Relaxed structures from a DFT study of CH3C(O)O adsorbed on Ir(111) precovered with 9.7 O per nm²

They can include metastable forms and reference structures, such as a clean host or a free molecule. Learned potentials proposed many of the starting structures, and made any amorphous part.

A slab (C2H3Ir96O12), relaxed in rev-vdW-DF2 with the first 64 atoms held:
113
Lattice="10.9144 0 0 -5.4572 9.4522 0 0 0 30" pbc="T T F"
Ir 1.364 0.788 6
Ir 4.093 0.788 6
Ir 6.822 0.788 6
Ir 9.55 0.788 6
Ir 0 3.151 6
Ir 2.729 3.151 6
Ir 5.457 3.151 6
Ir 8.186 3.151 6
Ir -1.364 5.514 6
Ir 1.364 5.514 6
Ir 4.093 5.514 6
Ir 6.822 5.514 6
Ir -2.729 7.877 6
Ir 0 7.877 6
Ir 2.729 7.877 6
Ir 5.457 7.877 6
Ir 0 0 8.228
Ir 2.729 0 8.228
Ir 5.457 0 8.228
Ir 8.186 0 8.228
Ir -1.364 2.363 8.228
Ir 1.364 2.363 8.228
Ir 4.093 2.363 8.228
Ir 6.822 2.363 8.228
Ir -2.729 4.726 8.228
Ir 0 4.726 8.228
Ir 2.729 4.726 8.228
Ir 5.457 4.726 8.228
Ir -4.093 7.089 8.228
Ir -1.364 7.089 8.228
Ir 1.364 7.089 8.228
Ir 4.093 7.089 8.228
Ir 0 1.575 10.456
Ir 2.729 1.575 10.456
Ir 5.457 1.575 10.456
Ir 8.186 1.575 10.456
Ir -1.364 3.938 10.456
Ir 1.364 3.938 10.456
Ir 4.093 3.938 10.456
Ir 6.822 3.938 10.456
Ir -2.729 6.301 10.456
Ir 0 6.301 10.456
Ir 2.729 6.301 10.456
Ir 5.457 6.301 10.456
Ir -4.093 8.665 10.456
Ir -1.364 8.665 10.456
Ir 1.364 8.665 10.456
Ir 4.093 8.665 10.456
Ir 1.364 0.788 12.684
Ir 4.093 0.788 12.684
Ir 6.822 0.788 12.684
Ir 9.55 0.788 12.684
Ir 0 3.151 12.684
Ir 2.729 3.151 12.684
Ir 5.457 3.151 12.684
Ir 8.186 3.151 12.684
Ir -1.364 5.514 12.684
Ir 1.364 5.514 12.684
Ir 4.093 5.514 12.684
Ir 6.822 5.514 12.684
Ir -2.729 7.877 12.684
Ir 0 7.877 12.684
Ir 2.729 7.877 12.684
Ir 5.457 7.877 12.684
Ir 0 0 14.851
Ir 5.463 0.014 14.883
Ir 4.087 2.344 14.905
Ir -1.354 2.365 14.93
Ir 1.366 2.355 14.935
Ir 6.825 2.361 14.935
Ir 0.004 4.726 14.92
Ir 2.747 4.715 14.903
Ir 5.471 4.741 14.905
Ir 8.176 4.714 14.883
Ir -4.072 7.101 14.913
Ir -1.377 7.097 14.9
Ir 1.367 7.085 14.919
Ir 4.101 7.092 14.934
Ir -2.729 9.428 14.913
Ir 2.732 9.442 14.93
Ir 2.711 1.624 17.15
Ir 1.408 3.961 17.113
Ir 4.065 3.955 17.071
Ir 0.037 6.28 17.108
Ir 2.731 6.252 17.112
Ir 5.407 6.292 17.15
Ir 0.053 1.617 17.168
Ir 5.418 1.571 17.213
Ir 8.214 1.56 17.165
Ir -1.284 3.953 17.156
Ir 6.806 3.974 17.213
Ir -2.705 6.36 17.187
Ir -4.059 8.645 17.211
Ir -1.403 8.615 17.187
Ir 1.392 8.588 17.156
Ir 4.083 8.598 17.168
O 6.852 0.724 18.41
O 4.033 0.773 18.445
O 9.591 0.764 18.409
O 8.257 3.156 18.411
O 6.804 5.573 18.445
O 1.383 0.842 18.467
O 5.313 3.234 18.474
O -1.278 5.503 18.45
O 0.053 7.808 18.451
O 5.42 7.833 18.467
O 1.485 4.131 19.204
O 2.623 6.101 19.203
C 2.034 5.128 19.784
C 1.954 5.18 21.28
H 1.083 5.799 21.549
H 1.813 4.175 21.689
H 2.853 5.654 21.689

A slab (C2H3Ir96O12), relaxed in rev-vdW-DF2 with the first 64 atoms held:
113
Lattice="10.9144 0 0 -5.4572 9.4522 0 0 0 30" pbc="T T F"
Ir 1.364 0.788 6
Ir 4.093 0.788 6
Ir 6.822 0.788 6
Ir 9.55 0.788 6
Ir 0 3.151 6
Ir 2.729 3.151 6
Ir 5.457 3.151 6
Ir 8.186 3.151 6
Ir -1.364 5.514 6
Ir 1.364 5.514 6
Ir 4.093 5.514 6
Ir 6.822 5.514 6
Ir -2.729 7.877 6
Ir 0 7.877 6
Ir 2.729 7.877 6
Ir 5.457 7.877 6
Ir 0 0 8.228
Ir 2.729 0 8.228
Ir 5.457 0 8.228
Ir 8.186 0 8.228
Ir -1.364 2.363 8.228
Ir 1.364 2.363 8.228
Ir 4.093 2.363 8.228
Ir 6.822 2.363 8.228
Ir -2.729 4.726 8.228
Ir 0 4.726 8.228
Ir 2.729 4.726 8.228
Ir 5.457 4.726 8.228
Ir -4.093 7.089 8.228
Ir -1.364 7.089 8.228
Ir 1.364 7.089 8.228
Ir 4.093 7.089 8.228
Ir 0 1.575 10.456
Ir 2.729 1.575 10.456
Ir 5.457 1.575 10.456
Ir 8.186 1.575 10.456
Ir -1.364 3.938 10.456
Ir 1.364 3.938 10.456
Ir 4.093 3.938 10.456
Ir 6.822 3.938 10.456
Ir -2.729 6.301 10.456
Ir 0 6.301 10.456
Ir 2.729 6.301 10.456
Ir 5.457 6.301 10.456
Ir -4.093 8.665 10.456
Ir -1.364 8.665 10.456
Ir 1.364 8.665 10.456
Ir 4.093 8.665 10.456
Ir 1.364 0.788 12.684
Ir 4.093 0.788 12.684
Ir 6.822 0.788 12.684
Ir 9.55 0.788 12.684
Ir 0 3.151 12.684
Ir 2.729 3.151 12.684
Ir 5.457 3.151 12.684
Ir 8.186 3.151 12.684
Ir -1.364 5.514 12.684
Ir 1.364 5.514 12.684
Ir 4.093 5.514 12.684
Ir 6.822 5.514 12.684
Ir -2.729 7.877 12.684
Ir 0 7.877 12.684
Ir 2.729 7.877 12.684
Ir 5.457 7.877 12.684
Ir -1.364 7.089 14.834
Ir 5.443 0 14.904
Ir -1.356 2.364 14.933
Ir 1.353 2.364 14.925
Ir 4.094 2.354 14.887
Ir 6.838 2.353 14.905
Ir -2.736 4.739 14.904
Ir 0.007 4.726 14.923
Ir 2.754 4.711 14.92
Ir 5.465 4.73 14.887
Ir -4.085 7.095 14.934
Ir 1.368 7.083 14.923
Ir 4.086 7.099 14.925
Ir -5.442 9.443 14.881
Ir -2.73 9.443 14.934
Ir 2.732 9.445 14.933
Ir 2.77 1.628 17.13
Ir 5.387 1.565 17.133
Ir 1.378 3.97 17.12
Ir 6.795 4.004 17.132
Ir 5.433 6.24 17.13
Ir 0.029 6.285 17.142
Ir 2.708 6.274 17.12
Ir 0.023 1.633 17.167
Ir 8.173 1.583 17.187
Ir -1.308 3.935 17.152
Ir 4.117 3.925 17.181
Ir -2.719 6.287 17.169
Ir 1.395 8.618 17.153
Ir 4.055 8.616 17.167
Ir -4.11 8.674 17.243
Ir -1.347 8.663 17.169
O 6.775 0.779 18.413
O 9.567 0.778 18.431
O 1.407 0.892 18.445
O 8.17 3.195 18.413
O -1.306 5.475 18.448
O 0.063 7.845 18.448
O 5.388 7.787 18.445
O 4.035 2.389 18.526
O 5.406 4.763 18.526
O -2.7 7.86 18.462
O 1.52 4.11 19.198
O 2.658 6.081 19.198
C 2.112 5.082 19.78
C 2.202 5.029 21.274
H 3.111 4.464 21.536
H 1.335 4.502 21.687
H 2.288 6.04 21.685

A slab (C2H3Ir96O12), relaxed in rev-vdW-DF2 with the first 64 atoms held:
113
Lattice="10.9144 0 0 -5.4572 9.4522 0 0 0 30" pbc="T T F"
Ir 1.364 0.788 6
Ir 4.093 0.788 6
Ir 6.822 0.788 6
Ir 9.55 0.788 6
Ir 0 3.151 6
Ir 2.729 3.151 6
Ir 5.457 3.151 6
Ir 8.186 3.151 6
Ir -1.364 5.514 6
Ir 1.364 5.514 6
Ir 4.093 5.514 6
Ir 6.822 5.514 6
Ir -2.729 7.877 6
Ir 0 7.877 6
Ir 2.729 7.877 6
Ir 5.457 7.877 6
Ir 0 0 8.228
Ir 2.729 0 8.228
Ir 5.457 0 8.228
Ir 8.186 0 8.228
Ir -1.364 2.363 8.228
Ir 1.364 2.363 8.228
Ir 4.093 2.363 8.228
Ir 6.822 2.363 8.228
Ir -2.729 4.726 8.228
Ir 0 4.726 8.228
Ir 2.729 4.726 8.228
Ir 5.457 4.726 8.228
Ir -4.093 7.089 8.228
Ir -1.364 7.089 8.228
Ir 1.364 7.089 8.228
Ir 4.093 7.089 8.228
Ir 0 1.575 10.456
Ir 2.729 1.575 10.456
Ir 5.457 1.575 10.456
Ir 8.186 1.575 10.456
Ir -1.364 3.938 10.456
Ir 1.364 3.938 10.456
Ir 4.093 3.938 10.456
Ir 6.822 3.938 10.456
Ir -2.729 6.301 10.456
Ir 0 6.301 10.456
Ir 2.729 6.301 10.456
Ir 5.457 6.301 10.456
Ir -4.093 8.665 10.456
Ir -1.364 8.665 10.456
Ir 1.364 8.665 10.456
Ir 4.093 8.665 10.456
Ir 1.364 0.788 12.684
Ir 4.093 0.788 12.684
Ir 6.822 0.788 12.684
Ir 9.55 0.788 12.684
Ir 0 3.151 12.684
Ir 2.729 3.151 12.684
Ir 5.457 3.151 12.684
Ir 8.186 3.151 12.684
Ir -1.364 5.514 12.684
Ir 1.364 5.514 12.684
Ir 4.093 5.514 12.684
Ir 6.822 5.514 12.684
Ir -2.729 7.877 12.684
Ir 0 7.877 12.684
Ir 2.729 7.877 12.684
Ir 5.457 7.877 12.684
Ir 5.445 0.008 14.916
Ir 4.086 2.341 14.887
Ir -1.353 2.36 14.93
Ir 1.35 2.37 14.902
Ir 6.838 2.371 14.904
Ir 0 4.729 14.918
Ir 2.745 4.713 14.9
Ir 5.47 4.741 14.905
Ir 8.173 4.731 14.922
Ir -4.077 7.096 14.921
Ir -1.377 7.078 14.874
Ir 1.364 7.081 14.915
Ir 4.095 7.087 14.931
Ir -5.44 9.442 14.884
Ir -2.721 9.429 14.913
Ir 2.731 9.445 14.931
Ir 2.734 1.622 17.09
Ir 4.053 3.913 17.057
Ir 1.405 3.96 17.109
Ir 2.733 6.249 17.107
Ir 0.049 6.287 17.125
Ir 1.397 8.604 17.13
Ir 4.059 8.602 17.148
Ir 0.067 1.644 17.156
Ir 5.327 1.571 17.159
Ir 8.191 1.578 17.169
Ir -1.277 3.927 17.154
Ir 6.776 3.924 17.226
Ir 5.381 6.277 17.161
Ir -1.33 8.714 17.183
Ir -2.703 6.31 17.268
Ir -4.089 8.697 17.273
O 6.77 0.762 18.373
O 9.586 0.76 18.392
O 8.252 3.15 18.424
O 0.082 7.841 18.445
O 1.446 0.943 18.484
O 5.285 3.149 18.482
O -1.228 5.454 18.461
O 6.721 5.516 18.458
O 5.357 7.824 18.471
O -2.654 7.936 18.493
O 1.5 4.112 19.198
O 2.622 6.09 19.196
C 2.042 5.112 19.778
C 1.959 5.158 21.274
H 0.995 5.616 21.544
H 1.986 4.143 21.685
H 2.768 5.774 21.68

A slab (C2H3Ir96O12), relaxed in rev-vdW-DF2 with the first 64 atoms held:
113
Lattice="10.9144 0 0 -5.4572 9.4522 0 0 0 30" pbc="T T F"
Ir 1.364 0.788 6
Ir 4.093 0.788 6
Ir 6.822 0.788 6
Ir 9.55 0.788 6
Ir 0 3.151 6
Ir 2.729 3.151 6
Ir 5.457 3.151 6
Ir 8.186 3.151 6
Ir -1.364 5.514 6
Ir 1.364 5.514 6
Ir 4.093 5.514 6
Ir 6.822 5.514 6
Ir -2.729 7.877 6
Ir 0 7.877 6
Ir 2.729 7.877 6
Ir 5.457 7.877 6
Ir 0 0 8.228
Ir 2.729 0 8.228
Ir 5.457 0 8.228
Ir 8.186 0 8.228
Ir -1.364 2.363 8.228
Ir 1.364 2.363 8.228
Ir 4.093 2.363 8.228
Ir 6.822 2.363 8.228
Ir -2.729 4.726 8.228
Ir 0 4.726 8.228
Ir 2.729 4.726 8.228
Ir 5.457 4.726 8.228
Ir -4.093 7.089 8.228
Ir -1.364 7.089 8.228
Ir 1.364 7.089 8.228
Ir 4.093 7.089 8.228
Ir 0 1.575 10.456
Ir 2.729 1.575 10.456
Ir 5.457 1.575 10.456
Ir 8.186 1.575 10.456
Ir -1.364 3.938 10.456
Ir 1.364 3.938 10.456
Ir 4.093 3.938 10.456
Ir 6.822 3.938 10.456
Ir -2.729 6.301 10.456
Ir 0 6.301 10.456
Ir 2.729 6.301 10.456
Ir 5.457 6.301 10.456
Ir -4.093 8.665 10.456
Ir -1.364 8.665 10.456
Ir 1.364 8.665 10.456
Ir 4.093 8.665 10.456
Ir 1.364 0.788 12.684
Ir 4.093 0.788 12.684
Ir 6.822 0.788 12.684
Ir 9.55 0.788 12.684
Ir 0 3.151 12.684
Ir 2.729 3.151 12.684
Ir 5.457 3.151 12.684
Ir 8.186 3.151 12.684
Ir -1.364 5.514 12.684
Ir 1.364 5.514 12.684
Ir 4.093 5.514 12.684
Ir 6.822 5.514 12.684
Ir -2.729 7.877 12.684
Ir 0 7.877 12.684
Ir 2.729 7.877 12.684
Ir 5.457 7.877 12.684
Ir 5.449 0.006 14.912
Ir 4.086 2.347 14.892
Ir -1.353 2.368 14.906
Ir 1.368 2.361 14.934
Ir 6.828 2.357 14.933
Ir 0.023 4.741 14.894
Ir 2.751 4.717 14.902
Ir 8.17 4.727 14.907
Ir 5.456 4.752 14.877
Ir -4.075 7.098 14.919
Ir -1.373 7.091 14.901
Ir 1.365 7.086 14.917
Ir 4.101 7.094 14.939
Ir -5.445 9.443 14.886
Ir -2.729 9.435 14.915
Ir 2.729 9.425 14.917
Ir 8.266 1.663 17.128
Ir -1.32 3.912 17.075
Ir 1.407 3.963 17.113
Ir 4.075 3.969 17.076
Ir 0.046 6.252 17.126
Ir 2.729 6.251 17.122
Ir 1.42 8.585 17.147
Ir 5.428 1.606 17.177
Ir 0.002 1.665 17.156
Ir 2.71 1.652 17.154
Ir 6.834 3.904 17.152
Ir -2.715 6.25 17.239
Ir 5.391 6.271 17.167
Ir 4.045 8.639 17.166
Ir -1.34 8.652 17.244
Ir -4.124 8.669 17.268
O 6.905 0.784 18.343
O 9.555 0.829 18.443
O 4.061 0.855 18.447
O 5.385 3.219 18.443
O 6.763 5.449 18.445
O 1.342 0.926 18.454
O -1.261 5.364 18.457
O -2.709 7.841 18.481
O 0.119 7.787 18.469
O 5.344 7.823 18.48
O 1.476 4.13 19.203
O 2.624 6.094 19.209
C 2.028 5.122 19.786
C 1.939 5.173 21.282
H 1.045 5.758 21.547
H 1.833 4.162 21.69
H 2.82 5.677 21.694

A slab (Ir96O10), relaxed in rev-vdW-DF2 with the first 64 atoms held:
106
Lattice="10.9144 0 0 -5.4572 9.4522 0 0 0 30" pbc="T T F"
Ir 1.364 0.788 6
Ir 4.093 0.788 6
Ir 6.822 0.788 6
Ir 9.55 0.788 6
Ir 0 3.151 6
Ir 2.729 3.151 6
Ir 5.457 3.151 6
Ir 8.186 3.151 6
Ir -1.364 5.514 6
Ir 1.364 5.514 6
Ir 4.093 5.514 6
Ir 6.822 5.514 6
Ir -2.729 7.877 6
Ir 0 7.877 6
Ir 2.729 7.877 6
Ir 5.457 7.877 6
Ir 0 0 8.228
Ir 2.729 0 8.228
Ir 5.457 0 8.228
Ir 8.186 0 8.228
Ir -1.364 2.363 8.228
Ir 1.364 2.363 8.228
Ir 4.093 2.363 8.228
Ir 6.822 2.363 8.228
Ir -2.729 4.726 8.228
Ir 0 4.726 8.228
Ir 2.729 4.726 8.228
Ir 5.457 4.726 8.228
Ir -4.093 7.089 8.228
Ir -1.364 7.089 8.228
Ir 1.364 7.089 8.228
Ir 4.093 7.089 8.228
Ir 0 1.575 10.456
Ir 2.729 1.575 10.456
Ir 5.457 1.575 10.456
Ir 8.186 1.575 10.456
Ir -1.364 3.938 10.456
Ir 1.364 3.938 10.456
Ir 4.093 3.938 10.456
Ir 6.822 3.938 10.456
Ir -2.729 6.301 10.456
Ir 0 6.301 10.456
Ir 2.729 6.301 10.456
Ir 5.457 6.301 10.456
Ir -4.093 8.665 10.456
Ir -1.364 8.665 10.456
Ir 1.364 8.665 10.456
Ir 4.093 8.665 10.456
Ir 1.364 0.788 12.684
Ir 4.093 0.788 12.684
Ir 6.822 0.788 12.684
Ir 9.55 0.788 12.684
Ir 0 3.151 12.684
Ir 2.729 3.151 12.684
Ir 5.457 3.151 12.684
Ir 8.186 3.151 12.684
Ir -1.364 5.514 12.684
Ir 1.364 5.514 12.684
Ir 4.093 5.514 12.684
Ir 6.822 5.514 12.684
Ir -2.729 7.877 12.684
Ir 0 7.877 12.684
Ir 2.729 7.877 12.684
Ir 5.457 7.877 12.684
Ir -0.001 0 14.857
Ir 5.46 0.015 14.886
Ir 1.365 2.339 14.912
Ir 4.091 2.345 14.914
Ir -1.356 2.365 14.931
Ir 6.824 2.362 14.935
Ir -0.01 4.733 14.908
Ir 2.746 4.716 14.873
Ir 5.472 4.737 14.914
Ir 8.174 4.716 14.886
Ir -4.072 7.1 14.919
Ir -1.379 7.098 14.91
Ir 1.353 7.094 14.908
Ir 4.114 7.101 14.912
Ir -2.727 9.429 14.919
Ir 2.731 9.444 14.931
Ir 1.417 3.962 17.049
Ir 2.735 6.244 17.049
Ir 4.014 3.984 17.116
Ir 0.061 1.623 17.172
Ir 2.703 1.638 17.16
Ir 5.415 1.57 17.208
Ir 8.215 1.559 17.164
Ir -1.261 3.955 17.166
Ir 6.806 3.977 17.209
Ir 0.077 6.257 17.154
Ir 5.39 6.292 17.16
Ir -2.701 6.359 17.185
Ir -4.056 8.643 17.212
Ir -1.4 8.612 17.185
Ir 1.402 8.567 17.167
Ir 4.082 8.588 17.172
O 6.852 0.718 18.4
O 4.03 0.775 18.437
O 9.595 0.762 18.399
O 8.261 3.159 18.401
O 6.801 5.574 18.436
O 1.384 0.833 18.471
O 5.309 3.237 18.451
O -1.287 5.51 18.454
O 0.042 7.811 18.455
O 5.427 7.837 18.471
